Relaxed point defects in Sr4Tl2O7 (Cmcm)

Each is one defect in a periodic cell, named by the atoms that it adds and removes. Nearby atoms may have rearranged, and its site needn't be the most stable one. Unless it was free, the lattice is the bulk crystal's, which may come from another functional.

Tl in place of one Sr atom (O70Sr39Tl21, charge +1), relaxed in r2SCAN:
130
Lattice="-8.579 -5.845 0 8.579 -5.845 0 0 0 20.9184" pbc="T T T"
Sr -5.125 -5.845 -0.001
Sr -1.707 -5.846 -0.001
Sr 1.711 -5.846 -0.001
Sr 5.13 -5.849 0
Tl 0.001 -0.001 0
O -3.422 -4.168 0.64
O 0.001 -4.172 0.624
O 3.426 -4.167 0.635
O -1.633 -10.164 0.653
O 1.632 -10.167 0.651
Sr -3.414 -8.615 1.628
Sr 0.003 -8.618 1.644
Sr 3.414 -8.614 1.626
Sr -1.702 -2.741 1.64
Sr 1.704 -2.742 1.636
O 0.004 -0.905 2.283
O -5.132 -6.863 2.415
O -1.709 -6.861 2.423
O 1.714 -6.859 2.424
O 5.134 -6.862 2.414
Tl -6.856 -5.573 3.36
Tl -3.423 -5.586 3.371
Tl 0.003 -5.587 3.376
Tl 3.427 -5.585 3.373
Tl 6.86 -5.574 3.357
O 0.002 -9.921 3.725
O -5.148 -4.078 3.701
O -1.706 -4.071 3.711
O 1.711 -4.068 3.709
O 5.151 -4.078 3.702
O -6.879 -6.773 5.209
O -3.431 -6.761 5.238
O 0.002 -6.759 5.248
O 3.436 -6.761 5.238
O 6.883 -6.773 5.206
Sr -3.43 -2.68 5.237
Sr 3.433 -2.68 5.236
Sr -1.714 -8.524 5.25
Sr 1.716 -8.524 5.25
Sr 0.001 -2.714 5.29
O 0.001 -9.916 6.739
O -5.149 -4.068 6.731
O -1.717 -4.065 6.744
O 1.718 -4.067 6.741
O 5.152 -4.068 6.731
Tl -6.864 -5.573 7.105
Tl -3.432 -5.566 7.122
Tl 0.001 -5.573 7.14
Tl 3.434 -5.566 7.123
Tl 6.866 -5.575 7.102
O -1.719 -6.852 8.031
O 1.719 -6.853 8.03
O 5.154 -6.85 8.018
O -5.152 -6.849 8.019
O 0 -1.014 8.012
Sr -3.432 -8.598 8.831
Sr 0 -8.6 8.835
Sr 3.433 -8.599 8.832
Sr 1.719 -2.751 8.837
Sr -1.718 -2.75 8.84
O -1.715 -10.052 9.781
O 1.716 -10.054 9.778
O -3.433 -4.208 9.782
O 0 -4.212 9.772
O 3.434 -4.21 9.778
Sr -5.149 -5.846 10.459
Sr -1.717 -5.846 10.46
Sr 1.719 -5.846 10.458
Sr 5.15 -5.846 10.458
Sr 0.001 -0.001 10.458
O -3.432 -7.482 11.138
O 0.002 -7.481 11.141
O 3.435 -7.481 11.139
O -1.714 -1.637 11.142
O 1.717 -1.641 11.132
Sr -1.716 -8.941 12.078
Sr 1.719 -8.941 12.078
Sr -3.432 -3.092 12.087
Sr 0.003 -3.091 12.081
Sr 3.433 -3.092 12.085
O 0.003 -10.678 12.905
O -5.152 -4.841 12.899
O -1.717 -4.837 12.888
O 1.719 -4.838 12.888
O 5.153 -4.841 12.896
Tl -6.864 -6.115 13.818
Tl -3.432 -6.125 13.793
Tl 0.001 -6.115 13.782
Tl 3.434 -6.125 13.792
Tl 6.866 -6.119 13.809
O -5.15 -7.623 14.186
O -1.717 -7.624 14.174
O 1.717 -7.624 14.174
O 5.151 -7.623 14.187
O 0.002 -1.776 14.177
Sr 0.001 -8.977 15.627
Sr -3.43 -9.01 15.68
Sr 3.432 -9.012 15.681
O -6.881 -4.918 15.714
O -3.433 -4.93 15.678
O 0 -4.933 15.675
O 3.434 -4.93 15.677
O 6.881 -4.917 15.703
Sr -1.714 -3.167 15.666
Sr 1.717 -3.168 15.667
O -5.148 -7.613 17.215
O -1.709 -7.622 17.206
O 1.71 -7.622 17.207
O 5.15 -7.614 17.217
O -0.001 -1.768 17.191
Tl -3.424 -6.106 17.544
Tl 0.001 -6.108 17.547
Tl 3.426 -6.107 17.543
Tl -6.857 -6.119 17.564
Tl 6.858 -6.115 17.552
O -5.129 -4.829 18.504
O -1.711 -4.832 18.494
O 1.715 -4.832 18.493
O 5.135 -4.831 18.502
O -0.001 -10.786 18.634
Sr 1.705 -8.951 19.279
Sr -1.701 -8.949 19.277
Sr -3.412 -3.076 19.292
Sr 0.002 -3.074 19.271
Sr 3.416 -3.077 19.289
O -3.423 -7.526 20.282
O 0.002 -7.518 20.286
O 3.425 -7.525 20.282
O -1.627 -1.528 20.271
O 1.635 -1.523 20.258

Tl in place of one Sr atom (O70Sr39Tl21, charge -1), loosely relaxed in r2SCAN:
130
Lattice="-8.579 -5.845 0 8.579 -5.845 0 0 0 20.9184" pbc="T T T"
Sr -5.13 -5.878 0
Sr -1.702 -5.888 0.047
Sr 1.708 -5.884 0.046
Sr 5.135 -5.878 0.001
O -1.712 -10.096 0.657
O 1.718 -10.098 0.661
O -3.44 -4.22 0.664
O 0.003 -4.242 0.665
O 3.447 -4.218 0.665
Tl 0.004 -8.681 1.544
Sr -3.386 -8.591 1.638
Sr 3.394 -8.591 1.639
Sr -1.714 -2.783 1.624
Sr 1.723 -2.783 1.625
O -5.185 -6.872 2.419
O 5.194 -6.87 2.417
O 0.004 -1.038 2.403
O -1.809 -6.752 2.528
O 1.819 -6.749 2.524
Tl -6.863 -5.616 3.322
Tl 6.865 -5.617 3.327
Tl -0.001 -5.555 3.374
Tl -3.448 -5.521 3.387
Tl 3.452 -5.52 3.385
O -0.002 -9.929 3.587
O -5.129 -4.062 3.724
O 5.129 -4.06 3.724
O -1.685 -3.983 3.758
O 1.676 -3.988 3.755
Sr -1.728 -8.479 5.153
Sr 1.731 -8.481 5.152
O -6.871 -6.712 5.247
Sr 0.001 -2.661 5.221
Sr -3.408 -2.634 5.244
Sr 3.409 -2.638 5.24
O -3.448 -6.736 5.277
O 0.002 -6.739 5.259
O 3.45 -6.734 5.277
O 6.876 -6.712 5.252
O 0.005 -9.858 6.673
O -5.148 -4.024 6.743
O 5.154 -4.023 6.743
O -1.716 -4.031 6.769
O 1.722 -4.032 6.767
Tl -6.862 -5.52 7.115
Tl -3.43 -5.541 7.129
Tl 0.003 -5.537 7.129
Tl 3.435 -5.54 7.129
Tl 6.866 -5.516 7.117
O 0.002 -0.953 8.05
O -5.154 -6.82 8.058
O -1.713 -6.809 8.069
O 1.716 -6.81 8.068
O 5.156 -6.819 8.059
Sr -3.43 -8.563 8.827
Sr 0.002 -8.573 8.795
Sr 3.433 -8.564 8.828
Sr -1.712 -2.717 8.844
Sr 1.715 -2.718 8.843
O -1.713 -10.043 9.756
O 1.717 -10.042 9.758
O -3.43 -4.186 9.79
O 0.002 -4.184 9.793
O 3.434 -4.186 9.789
Sr 0.002 -11.676 10.465
Sr -5.145 -5.831 10.465
Sr -1.704 -5.833 10.476
Sr 1.71 -5.834 10.476
Sr 5.149 -5.831 10.465
O 0.003 -7.497 11.093
O -3.43 -7.467 11.158
O 3.436 -7.468 11.158
O -1.713 -1.623 11.155
O 1.719 -1.623 11.154
Sr -1.702 -8.939 12.07
Sr 1.709 -8.94 12.069
Sr -3.427 -3.095 12.091
Sr 0.003 -3.086 12.098
Sr 3.433 -3.094 12.091
O 0.004 -10.692 12.89
O -5.149 -4.835 12.886
O -1.699 -4.831 12.912
O 1.706 -4.83 12.911
O 5.156 -4.835 12.885
Tl -6.865 -6.137 13.823
Tl -3.433 -6.138 13.794
Tl 3.434 -6.137 13.794
Tl 6.866 -6.136 13.823
Tl 0.001 -6.114 13.872
O -1.706 -7.636 14.147
O 1.703 -7.637 14.147
O -5.154 -7.64 14.174
O 5.15 -7.638 14.174
O -0.002 -1.808 14.193
Sr -3.427 -9.039 15.665
Sr 0.002 -9.033 15.7
Sr 3.432 -9.039 15.665
O -6.869 -4.968 15.7
O -3.437 -4.962 15.666
O 3.439 -4.961 15.665
O 6.871 -4.968 15.7
Sr -1.714 -3.213 15.719
Sr 1.718 -3.213 15.719
O 0.001 -4.999 15.783
O -1.803 -7.708 17.142
O 1.806 -7.708 17.14
O -5.154 -7.66 17.196
O 5.156 -7.66 17.195
O 0 -1.82 17.209
Tl -6.862 -6.164 17.591
Tl 6.868 -6.163 17.591
Tl -3.422 -6.15 17.553
Tl 3.428 -6.149 17.551
Tl 0.002 -6.203 17.664
O 0.004 -10.697 18.501
O -5.159 -4.877 18.499
O 5.167 -4.878 18.497
O -1.779 -4.837 18.49
O 1.786 -4.837 18.49
Sr 1.731 -8.961 19.249
Sr -1.724 -8.959 19.253
Sr 0.003 -3.168 19.282
Sr -3.443 -3.126 19.291
Sr 3.45 -3.126 19.292
O 0.005 -7.245 19.71
O -1.713 -1.656 20.2
O 1.718 -1.656 20.201
O -3.407 -7.515 20.279
O 3.41 -7.514 20.277
Sr 0.002 -0.043 20.903
